Relaxed structures from a DFT study of P on Cu's site at the 1/2⟨110⟩ edge dislocation in Cu (Fm-3m)

They can include metastable forms and reference structures, such as a clean host or a free molecule. Learned potentials proposed many of the starting structures, and made any amorphous part.

The defect in the dipole's cell (Cu743P), relaxed in PBEsol with the first 502 atoms held:
744
Lattice="39.2928 0 0 0.0652 24.6673 2.1821 0 0 8.7284" pbc="T T T"
Cu 12.999 1.242 0.629
Cu 15.63 1.194 0.639
Cu 18.799 7.198 0.646
Cu 26.096 0.787 0.714
Cu 28.706 0.751 0.716
Cu 31.32 0.75 0.717
Cu 33.928 0.782 0.716
Cu 23.487 0.863 0.704
Cu 36.534 0.855 0.705
Cu 20.872 0.974 0.684
Cu 39.145 0.963 0.687
Cu 18.251 1.096 0.66
Cu 4.413 7.314 0.707
Cu 16.393 7.328 0.745
Cu 6.801 7.376 0.841
Cu 14.007 7.36 0.882
Cu 9.194 7.347 0.952
Cu 11.606 7.337 0.968
Cu 11.69 3.262 1.247
Cu 1.09 3.043 1.344
Cu 19.637 3.057 1.338
Cu 3.714 3.163 1.313
Cu 6.355 3.248 1.277
Cu 14.358 3.248 1.267
Cu 17.007 3.177 1.303
Cu 9.016 3.266 1.251
Cu 25.071 9.005 1.345
Cu 27.552 8.967 1.328
Cu 30.038 8.955 1.322
Cu 32.524 8.962 1.328
Cu 35.009 8.998 1.342
Cu 27.433 2.8 1.384
Cu 30.016 2.782 1.385
Cu 32.599 2.797 1.386
Cu 35.184 2.846 1.381
Cu 22.25 2.94 1.364
Cu 24.846 2.852 1.379
Cu 37.776 2.931 1.367
Cu 22.6 9.085 1.366
Cu 37.483 9.075 1.36
Cu 0.648 9.191 1.385
Cu 20.147 9.207 1.397
Cu 17.708 9.346 1.448
Cu 25.18 15.216 1.362
Cu 34.923 15.206 1.37
Cu 22.742 15.31 1.433
Cu 15.269 9.433 1.52
Cu 20.303 15.45 1.482
Cu 17.848 15.568 1.511
Cu 12.832 9.444 1.587
Cu 10.356 5.27 1.825
Cu 13.034 5.269 1.841
Cu 4.961 5.233 1.935
Cu 15.742 5.24 1.909
Cu 7.671 5.276 1.856
Cu 28.846 17.306 1.912
Cu 31.258 17.299 1.918
Cu 21.044 5.02 2.031
Cu 38.989 5.01 2.039
Cu 2.3 5.124 2.001
Cu 18.425 5.138 1.986
Cu 26.448 17.282 2.005
Cu 33.654 17.268 2.021
Cu 28.745 4.833 2.072
Cu 31.298 4.831 2.073
Cu 23.625 4.925 2.056
Cu 26.189 4.862 2.068
Cu 33.853 4.858 2.071
Cu 36.414 4.918 2.061
Cu 28.811 11.034 2.053
Cu 31.277 11.031 2.054
Cu 33.744 11.046 2.075
Cu 23.883 11.112 2.106
Cu 26.346 11.054 2.075
Cu 36.209 11.102 2.103
Cu 21.429 11.22 2.137
Cu 24.061 17.325 2.143
Cu 18.982 11.357 2.171
Cu 16.533 11.468 2.212
Cu 21.652 17.459 2.234
Cu 27.432 23.404 2.246
Cu 30.076 23.39 2.249
Cu 32.718 23.4 2.246
Cu 24.803 23.457 2.235
Cu 35.344 23.451 2.234
Cu 22.181 23.559 2.213
Cu 19.561 23.681 2.189
Cu 16.947 23.789 2.17
Cu 19.193 17.585 2.266
Cu 14.316 1.224 2.814
Cu 16.941 1.15 2.831
Cu 24.998 6.94 2.784
Cu 27.512 6.899 2.781
Cu 30.03 6.886 2.78
Cu 32.547 6.896 2.782
Cu 35.064 6.934 2.784
Cu 22.495 7.017 2.787
Cu 37.572 7.008 2.784
Cu 0.765 7.115 2.794
Cu 20.02 7.13 2.805
Cu 3.209 7.248 2.841
Cu 25.143 13.148 2.826
Cu 27.597 13.119 2.782
Cu 30.048 13.114 2.764
Cu 32.5 13.112 2.784
Cu 34.956 13.138 2.828
Cu 30.013 0.746 2.898
Cu 24.791 0.82 2.893
Cu 27.4 0.765 2.898
Cu 32.625 0.761 2.899
Cu 35.231 0.814 2.894
Cu 22.18 0.915 2.877
Cu 37.838 0.906 2.879
Cu 19.562 1.036 2.854
Cu 17.591 7.269 2.869
Cu 22.69 13.235 2.871
Cu 20.244 13.369 2.907
Cu 17.794 13.494 2.938
Cu 5.608 7.36 2.953
Cu 15.2 7.36 2.996
Cu 20.692 19.578 3.042
Cu 18.099 19.684 3.009
Cu 12.81 7.347 3.118
Cu 7.995 7.365 3.088
Cu 23.334 19.458 3.099
Cu 10.399 7.336 3.155
Cu 26.039 19.384 3.182
Cu 28.735 19.375 3.229
Cu 31.409 19.37 3.226
Cu 34.108 19.375 3.173
Cu 7.683 3.263 3.444
Cu 10.353 3.264 3.428
Cu 13.026 3.259 3.437
Cu 20.946 2.996 3.534
Cu 39.077 2.984 3.539
Cu 2.4 3.104 3.512
Cu 18.324 3.12 3.504
Cu 5.032 3.214 3.477
Cu 15.685 3.222 3.467
Cu 23.833 9.04 3.537
Cu 26.311 8.982 3.518
Cu 28.795 8.958 3.506
Cu 31.281 8.956 3.506
Cu 33.767 8.975 3.517
Cu 36.248 9.031 3.533
Cu 26.4 15.2 3.506
Cu 28.835 15.202 3.456
Cu 31.267 15.197 3.458
Cu 33.703 15.189 3.514
Cu 26.14 2.821 3.565
Cu 28.725 2.787 3.567
Cu 31.308 2.786 3.568
Cu 33.891 2.817 3.567
Cu 23.549 2.892 3.555
Cu 36.479 2.884 3.558
Cu 21.371 9.142 3.562
Cu 38.715 9.129 3.553
Cu 18.926 9.278 3.602
Cu 36.143 15.245 3.589
Cu 23.96 15.253 3.582
Cu 21.523 15.38 3.643
Cu 14.05 9.445 3.74
Cu 16.489 9.4 3.664
Cu 19.077 15.513 3.68
Cu 16.613 15.611 3.704
Cu 22.108 21.536 3.732
Cu 19.487 21.659 3.703
Cu 16.885 21.76 3.683
Cu 24.745 21.429 3.769
Cu 27.402 21.386 3.801
Cu 30.075 21.38 3.811
Cu 32.746 21.379 3.798
Cu 35.399 21.422 3.766
Cu 9.018 5.274 4.016
Cu 11.693 5.269 4.009
Cu 17.093 5.196 4.133
Cu 6.315 5.265 4.074
Cu 14.385 5.262 4.051
Cu 27.644 17.294 4.13
Cu 30.053 17.308 4.084
Cu 32.459 17.282 4.141
Cu 24.909 4.889 4.246
Cu 35.132 4.884 4.25
Cu 22.338 4.968 4.228
Cu 37.699 4.961 4.234
Cu 0.993 5.065 4.204
Cu 19.741 5.077 4.194
Cu 3.622 5.183 4.154
Cu 27.579 11.041 4.244
Cu 30.044 11.031 4.232
Cu 32.511 11.035 4.245
Cu 27.468 4.844 4.253
Cu 30.021 4.828 4.255
Cu 32.575 4.841 4.255
Cu 25.114 11.077 4.273
Cu 34.978 11.068 4.271
Cu 37.438 11.149 4.3
Cu 22.654 11.16 4.304
Cu 20.205 11.288 4.336
Cu 25.255 17.287 4.257
Cu 34.846 17.277 4.274
Cu 15.642 23.831 4.346
Cu 17.758 11.419 4.373
Cu 15.305 11.501 4.418
Cu 22.862 17.388 4.38
Cu 20.428 17.526 4.438
Cu 26.115 23.425 4.424
Cu 28.753 23.394 4.43
Cu 31.399 23.391 4.43
Cu 34.033 23.419 4.424
Cu 23.492 23.503 4.407
Cu 36.653 23.495 4.406
Cu 20.87 23.62 4.383
Cu 18.253 23.739 4.361
Cu 17.949 17.636 4.453
Cu 20.872 0.974 5.048
Cu 18.251 1.096 5.024
Cu 12.999 1.242 4.993
Cu 15.63 1.194 5.003
Cu 26.254 6.915 4.964
Cu 28.771 6.889 4.962
Cu 31.288 6.888 4.963
Cu 33.806 6.911 4.966
Cu 23.744 6.974 4.967
Cu 36.32 6.966 4.966
Cu 21.253 7.069 4.975
Cu 38.819 7.058 4.969
Cu 1.993 7.179 4.992
Cu 18.799 7.198 5.011
Cu 26.37 13.128 4.984
Cu 28.823 13.116 4.951
Cu 31.274 13.112 4.952
Cu 33.728 13.119 4.987
Cu 23.916 13.183 5.031
Cu 36.183 13.174 5.033
Cu 26.096 0.787 5.079
Cu 28.706 0.751 5.08
Cu 31.32 0.75 5.081
Cu 33.928 0.782 5.08
Cu 23.487 0.863 5.068
Cu 36.534 0.855 5.07
Cu 39.145 0.963 5.051
Cu 4.413 7.314 5.071
Cu 16.393 7.328 5.109
Cu 21.467 13.3 5.072
Cu 19.02 13.436 5.105
Cu 16.565 13.54 5.136
Cu 6.801 7.376 5.206
Cu 14.007 7.36 5.246
Cu 22.005 19.517 5.248
Cu 19.391 19.634 5.205
Cu 16.812 19.727 5.182
Cu 9.194 7.347 5.316
Cu 11.606 7.337 5.332
Cu 24.681 19.411 5.322
Cu 35.464 19.403 5.313
Cu 27.392 19.376 5.395
Cu 30.071 19.374 5.415
Cu 32.754 19.367 5.389
Cu 6.355 3.248 5.641
Cu 14.358 3.248 5.632
Cu 9.016 3.266 5.615
Cu 11.69 3.262 5.612
Cu 30.051 15.202 5.632
Cu 27.433 2.8 5.749
Cu 35.184 2.846 5.746
Cu 22.25 2.94 5.728
Cu 24.846 2.852 5.743
Cu 37.776 2.931 5.731
Cu 1.09 3.043 5.708
Cu 19.637 3.057 5.702
Cu 3.714 3.163 5.677
Cu 17.007 3.177 5.668
Cu 25.071 9.005 5.709
Cu 27.552 8.967 5.693
Cu 30.038 8.955 5.686
Cu 32.524 8.962 5.692
Cu 35.009 8.998 5.707
Cu 22.6 9.085 5.73
Cu 37.483 9.075 5.724
Cu 25.18 15.216 5.727
Cu 27.619 15.199 5.657
Cu 32.484 15.189 5.662
Cu 34.923 15.206 5.734
Cu 30.016 2.782 5.75
Cu 32.599 2.797 5.75
Cu 0.648 9.191 5.75
Cu 20.147 9.207 5.761
Cu 17.708 9.346 5.812
Cu 22.742 15.31 5.798
Cu 20.303 15.45 5.846
Cu 15.269 9.433 5.884
Cu 17.848 15.568 5.875
Cu 23.424 21.477 5.933
Cu 20.795 21.598 5.898
Cu 18.184 21.713 5.874
Cu 12.832 9.444 5.951
Cu 26.071 21.399 5.969
Cu 28.737 21.382 5.991
Cu 31.411 21.378 5.99
Cu 34.075 21.391 5.966
Cu 7.671 5.276 6.22
Cu 10.356 5.27 6.189
Cu 13.034 5.268 6.205
Cu 18.425 5.138 6.35
Cu 4.961 5.233 6.299
Cu 15.742 5.24 6.273
Cu 28.846 17.306 6.276
Cu 31.258 17.299 6.282
Cu 28.745 4.833 6.436
Cu 31.298 4.831 6.437
Cu 23.625 4.925 6.421
Cu 26.189 4.862 6.432
Cu 33.853 4.858 6.435
Cu 36.414 4.918 6.425
Cu 21.044 5.02 6.395
Cu 38.989 5.01 6.403
Cu 2.3 5.124 6.365
Cu 28.811 11.034 6.417
Cu 31.277 11.031 6.418
Cu 33.744 11.046 6.439
Cu 26.346 11.054 6.439
Cu 26.448 17.282 6.369
Cu 33.654 17.268 6.385
Cu 23.883 11.112 6.471
Cu 36.209 11.102 6.468
Cu 21.429 11.22 6.501
Cu 18.982 11.357 6.535
Cu 24.061 17.325 6.507
Cu 16.947 23.789 6.534
Cu 16.533 11.468 6.577
Cu 21.652 17.459 6.599
Cu 19.193 17.585 6.631
Cu 27.432 23.404 6.61
Cu 30.076 23.39 6.613
Cu 32.718 23.4 6.61
Cu 24.803 23.457 6.599
Cu 35.344 23.451 6.598
Cu 22.181 23.559 6.577
Cu 19.561 23.681 6.553
Cu 24.998 6.94 7.148
Cu 27.512 6.899 7.145
Cu 30.03 6.886 7.144
Cu 32.547 6.896 7.146
Cu 35.064 6.934 7.148
Cu 37.572 7.008 7.148
Cu 27.597 13.119 7.146
Cu 30.049 13.114 7.128
Cu 32.5 13.112 7.148
Cu 22.18 0.915 7.241
Cu 37.838 0.906 7.243
Cu 19.562 1.036 7.218
Cu 14.316 1.224 7.178
Cu 16.941 1.15 7.195
Cu 22.495 7.017 7.151
Cu 0.765 7.115 7.157
Cu 20.02 7.13 7.168
Cu 3.209 7.248 7.204
Cu 17.591 7.269 7.233
Cu 25.143 13.148 7.19
Cu 34.956 13.138 7.192
Cu 22.69 13.235 7.235
Cu 30.013 0.746 7.262
Cu 24.791 0.82 7.256
Cu 27.4 0.765 7.262
Cu 32.625 0.761 7.263
Cu 35.231 0.814 7.258
Cu 5.608 7.36 7.316
Cu 20.244 13.369 7.271
Cu 17.794 13.494 7.303
Cu 15.2 7.36 7.36
Cu 20.692 19.578 7.406
Cu 18.099 19.684 7.374
Cu 10.399 7.336 7.519
Cu 12.809 7.347 7.482
Cu 7.995 7.365 7.452
Cu 26.039 19.384 7.546
Cu 34.108 19.375 7.537
Cu 23.334 19.458 7.463
Cu 28.735 19.375 7.593
Cu 31.409 19.37 7.59
Cu 5.032 3.214 7.841
Cu 15.685 3.222 7.83
Cu 7.683 3.263 7.808
Cu 10.353 3.264 7.792
Cu 13.026 3.259 7.801
Cu 28.835 15.202 7.82
Cu 31.267 15.197 7.823
Cu 26.14 2.821 7.929
Cu 28.725 2.787 7.931
Cu 31.308 2.786 7.932
Cu 33.891 2.817 7.931
Cu 23.549 2.892 7.919
Cu 36.479 2.884 7.921
Cu 20.946 2.996 7.898
Cu 39.077 2.984 7.902
Cu 2.4 3.104 7.875
Cu 18.324 3.12 7.868
Cu 23.833 9.04 7.901
Cu 26.311 8.982 7.882
Cu 28.795 8.958 7.869
Cu 31.281 8.956 7.869
Cu 33.767 8.975 7.881
Cu 36.248 9.031 7.896
Cu 21.371 9.142 7.926
Cu 38.715 9.129 7.917
Cu 26.4 15.2 7.871
Cu 33.703 15.189 7.878
Cu 23.96 15.253 7.947
Cu 18.926 9.278 7.965
Cu 16.489 9.4 8.028
Cu 36.143 15.245 7.954
Cu 21.523 15.379 8.007
Cu 19.077 15.513 8.045
Cu 16.885 21.76 8.048
Cu 14.05 9.445 8.104
Cu 16.613 15.611 8.069
Cu 24.745 21.429 8.134
Cu 35.399 21.422 8.13
Cu 22.108 21.536 8.097
Cu 19.487 21.659 8.067
Cu 27.402 21.386 8.165
Cu 30.075 21.38 8.176
Cu 32.746 21.379 8.162
Cu 6.315 5.265 8.438
Cu 9.018 5.274 8.38
Cu 11.693 5.269 8.373
Cu 14.385 5.262 8.414
Cu 30.053 17.308 8.448
Cu 3.622 5.183 8.518
Cu 17.093 5.196 8.497
Cu 27.644 17.294 8.494
Cu 32.459 17.282 8.506
Cu 27.468 4.844 8.616
Cu 30.021 4.828 8.618
Cu 32.575 4.841 8.619
Cu 24.909 4.889 8.609
Cu 35.132 4.884 8.613
Cu 22.338 4.968 8.592
Cu 37.699 4.961 8.597
Cu 0.993 5.065 8.568
Cu 19.741 5.077 8.558
Cu 27.579 11.041 8.608
Cu 30.044 11.031 8.596
Cu 32.511 11.035 8.608
Cu 25.114 11.077 8.637
Cu 34.978 11.068 8.635
Cu 25.255 17.287 8.622
Cu 34.846 17.277 8.638
Cu 37.438 11.149 8.663
Cu 22.654 11.16 8.668
Cu 20.205 11.288 8.699
Cu 17.758 11.419 8.737
Cu 22.862 17.388 8.744
Cu 20.87 23.62 8.748
Cu 18.253 23.739 8.725
Cu 15.642 23.831 8.711
Cu 15.305 11.501 8.782
Cu 20.428 17.526 8.803
Cu 17.949 17.636 8.818
Cu 26.115 23.425 8.789
Cu 28.753 23.394 8.795
Cu 31.399 23.391 8.795
Cu 34.033 23.419 8.789
Cu 23.492 23.503 8.771
Cu 36.653 23.495 8.771
Cu 26.254 6.915 9.328
Cu 28.771 6.889 9.326
Cu 31.288 6.888 9.327
Cu 33.806 6.911 9.329
Cu 23.744 6.974 9.331
Cu 36.32 6.966 9.33
Cu 21.253 7.069 9.338
Cu 38.819 7.058 9.332
Cu 26.37 13.128 9.349
Cu 28.823 13.116 9.315
Cu 31.274 13.112 9.317
Cu 1.993 7.179 9.356
Cu 33.728 13.119 9.352
Cu 23.916 13.183 9.396
Cu 36.183 13.174 9.398
Cu 21.467 13.3 9.436
Cu 19.02 13.436 9.47
Cu 16.565 13.54 9.501
Cu 16.812 19.727 9.546
Cu 22.005 19.517 9.613
Cu 19.391 19.634 9.57
Cu 24.681 19.411 9.687
Cu 35.464 19.403 9.677
Cu 27.392 19.376 9.76
Cu 30.071 19.374 9.78
Cu 32.754 19.367 9.753
Cu 27.619 15.199 10.022
Cu 30.051 15.202 9.997
Cu 32.484 15.189 10.027
Cu 18.184 21.713 10.239
Cu 26.071 21.399 10.334
Cu 34.075 21.391 10.331
Cu 23.424 21.477 10.297
Cu 20.795 21.598 10.263
Cu 28.737 21.382 10.356
Cu 31.411 21.378 10.355
Cu 5.09 1.185 0.643
Cu 7.712 1.241 0.63
Cu 10.353 1.255 0.627
Cu 2.47 1.083 0.664
Cu 3.089 9.327 1.431
Cu 37.36 15.304 1.44
Cu 5.527 9.432 1.499
Cu 0.506 15.44 1.486
Cu 2.96 15.558 1.519
Cu 5.435 15.641 1.527
Cu 15.376 15.644 1.533
Cu 7.922 15.68 1.542
Cu 12.894 15.68 1.548
Cu 10.399 9.441 1.607
Cu 7.966 9.455 1.572
Cu 10.41 15.688 1.56
Cu 38.664 11.208 2.132
Cu 1.818 11.341 2.165
Cu 4.265 11.456 2.204
Cu 6.72 11.522 2.248
Cu 36.04 17.32 2.158
Cu 38.456 17.452 2.243
Cu 37.962 23.55 2.213
Cu 1.288 23.67 2.191
Cu 3.899 23.783 2.171
Cu 6.506 23.856 2.161
Cu 9.115 23.897 2.158
Cu 11.726 23.895 2.159
Cu 14.339 23.863 2.161
Cu 9.175 11.528 2.287
Cu 11.625 11.528 2.291
Cu 14.078 11.518 2.26
Cu 1.626 17.576 2.271
Cu 4.127 17.67 2.275
Cu 6.637 17.73 2.278
Cu 14.189 17.732 2.276
Cu 16.7 17.678 2.273
Cu 9.151 17.756 2.28
Cu 11.672 17.756 2.279
Cu 3.78 1.139 2.835
Cu 6.399 1.221 2.816
Cu 9.03 1.252 2.809
Cu 11.677 1.251 2.81
Cu 1.161 1.023 2.858
Cu 37.408 13.226 2.871
Cu 0.56 13.357 2.907
Cu 3.01 13.484 2.939
Cu 5.468 13.566 2.964
Cu 7.937 13.602 2.992
Cu 10.403 13.612 3.009
Cu 12.869 13.604 2.998
Cu 15.334 13.572 2.97
Cu 0.146 19.567 3.04
Cu 2.733 19.675 3.004
Cu 5.303 19.754 2.999
Cu 7.868 19.801 2.993
Cu 10.422 19.817 2.981
Cu 12.973 19.803 2.989
Cu 15.53 19.76 2.993
Cu 36.806 19.451 3.091
Cu 1.87 9.259 3.587
Cu 4.308 9.389 3.645
Cu 38.579 15.372 3.648
Cu 6.747 9.452 3.719
Cu 1.73 15.503 3.684
Cu 4.199 15.605 3.706
Cu 6.678 15.649 3.707
Cu 9.162 15.688 3.736
Cu 11.653 15.686 3.736
Cu 14.136 15.666 3.723
Cu 38.032 21.528 3.731
Cu 1.356 21.649 3.704
Cu 3.954 21.756 3.681
Cu 6.545 21.82 3.674
Cu 14.297 21.828 3.675
Cu 9.131 21.862 3.669
Cu 11.712 21.859 3.673
Cu 9.183 9.447 3.779
Cu 11.615 9.441 3.786
Cu 0.596 11.274 4.33
Cu 5.204 23.823 4.347
Cu 7.808 23.879 4.341
Cu 10.419 23.899 4.341
Cu 13.033 23.883 4.342
Cu 3.042 11.407 4.365
Cu 5.494 11.5 4.409
Cu 37.243 17.383 4.391
Cu 0.39 17.516 4.444
Cu 39.272 23.609 4.384
Cu 2.595 23.729 4.363
Cu 7.948 11.531 4.454
Cu 10.399 11.532 4.476
Cu 12.851 11.526 4.462
Cu 2.874 17.628 4.455
Cu 5.38 17.703 4.459
Cu 7.893 17.746 4.463
Cu 12.929 17.747 4.46
Cu 15.445 17.709 4.457
Cu 10.411 17.759 4.461
Cu 2.471 1.082 5.029
Cu 5.089 1.186 5.007
Cu 7.713 1.242 4.994
Cu 10.352 1.253 4.991
Cu 38.631 13.289 5.072
Cu 1.785 13.425 5.105
Cu 4.24 13.536 5.135
Cu 6.703 13.595 5.165
Cu 9.168 13.615 5.187
Cu 11.636 13.611 5.188
Cu 14.102 13.593 5.167
Cu 38.128 19.509 5.244
Cu 1.441 19.625 5.204
Cu 4.002 19.731 5.173
Cu 6.584 19.781 5.17
Cu 9.161 19.825 5.159
Cu 11.699 19.814 5.168
Cu 14.252 19.786 5.172
Cu 3.09 9.329 5.795
Cu 37.361 15.304 5.803
Cu 5.527 9.431 5.863
Cu 7.966 9.454 5.936
Cu 0.508 15.44 5.851
Cu 2.965 15.561 5.878
Cu 5.437 15.642 5.898
Cu 15.375 15.644 5.896
Cu 7.92 15.681 5.914
Cu 10.406 15.69 5.919
Cu 12.893 15.679 5.913
Cu 36.717 21.47 5.93
Cu 39.342 21.589 5.899
Cu 2.653 21.708 5.876
Cu 5.251 21.791 5.859
Cu 7.836 21.842 5.853
Cu 13.004 21.848 5.857
Cu 15.59 21.799 5.86
Cu 10.423 21.867 5.856
Cu 10.399 9.443 5.971
Cu 38.665 11.208 6.496
Cu 1.818 11.341 6.528
Cu 36.043 17.32 6.522
Cu 3.901 23.78 6.535
Cu 6.505 23.86 6.523
Cu 9.111 23.893 6.522
Cu 11.728 23.896 6.525
Cu 14.338 23.862 6.525
Cu 4.267 11.46 6.568
Cu 6.721 11.519 6.614
Cu 14.078 11.519 6.624
Cu 38.459 17.452 6.607
Cu 1.633 17.576 6.635
Cu 4.13 17.671 6.641
P 6.638 17.735 6.641
Cu 14.186 17.732 6.64
Cu 16.699 17.678 6.637
Cu 9.151 17.754 6.644
Cu 11.667 17.756 6.643
Cu 37.962 23.55 6.577
Cu 1.286 23.671 6.556
Cu 9.174 11.532 6.651
Cu 11.626 11.527 6.655
Cu 1.161 1.022 7.222
Cu 3.78 1.139 7.199
Cu 6.399 1.22 7.181
Cu 9.031 1.252 7.173
Cu 11.676 1.25 7.173
Cu 37.408 13.226 7.235
Cu 0.56 13.358 7.27
Cu 3.008 13.48 7.302
Cu 5.47 13.572 7.331
Cu 15.334 13.572 7.334
Cu 7.861 19.794 7.348
Cu 7.936 13.609 7.359
Cu 10.405 13.608 7.372
Cu 12.869 13.605 7.361
Cu 0.149 19.568 7.403
Cu 2.739 19.674 7.375
Cu 5.305 19.756 7.356
Cu 10.416 19.815 7.351
Cu 12.971 19.803 7.351
Cu 15.529 19.761 7.358
Cu 36.808 19.451 7.457
Cu 1.871 9.259 7.951
Cu 4.308 9.388 8.009
Cu 38.577 15.372 8.012
Cu 1.728 15.503 8.049
Cu 3.959 21.749 8.047
Cu 6.545 21.822 8.036
Cu 14.296 21.828 8.039
Cu 9.124 21.852 8.034
Cu 11.712 21.858 8.038
Cu 9.183 9.448 8.143
Cu 6.747 9.451 8.084
Cu 4.182 15.59 8.08
Cu 6.678 15.67 8.084
Cu 9.18 15.672 8.108
Cu 11.655 15.686 8.1
Cu 14.137 15.666 8.087
Cu 38.032 21.528 8.096
Cu 1.356 21.648 8.069
Cu 11.615 9.441 8.15
Cu 0.596 11.274 8.694
Cu 3.042 11.405 8.73
Cu 39.272 23.609 8.748
Cu 2.596 23.726 8.727
Cu 5.204 23.823 8.71
Cu 7.808 23.88 8.704
Cu 10.417 23.895 8.705
Cu 13.033 23.883 8.706
Cu 5.493 11.5 8.772
Cu 7.948 11.531 8.816
Cu 10.4 11.529 8.84
Cu 12.851 11.526 8.825
Cu 37.243 17.383 8.755
Cu 0.39 17.518 8.808
Cu 2.875 17.627 8.822
Cu 5.382 17.707 8.82
Cu 7.895 17.747 8.824
Cu 12.93 17.748 8.824
Cu 15.445 17.709 8.82
Cu 10.412 17.757 8.828
Cu 38.631 13.289 9.436
Cu 1.784 13.424 9.469
Cu 4.238 13.528 9.502
Cu 6.703 13.598 9.525
Cu 14.102 13.593 9.532
Cu 4.025 19.718 9.545
Cu 9.14 19.812 9.532
Cu 11.699 19.814 9.533
Cu 14.25 19.786 9.536
Cu 9.171 13.606 9.554
Cu 11.636 13.61 9.552
Cu 38.131 19.509 9.609
Cu 1.443 19.625 9.568
Cu 6.586 19.799 9.554
Cu 2.658 21.704 10.238
Cu 5.249 21.796 10.226
Cu 7.84 21.849 10.22
Cu 13.004 21.848 10.22
Cu 15.59 21.799 10.224
Cu 10.42 21.862 10.218
Cu 36.717 21.47 10.295
Cu 39.342 21.59 10.263
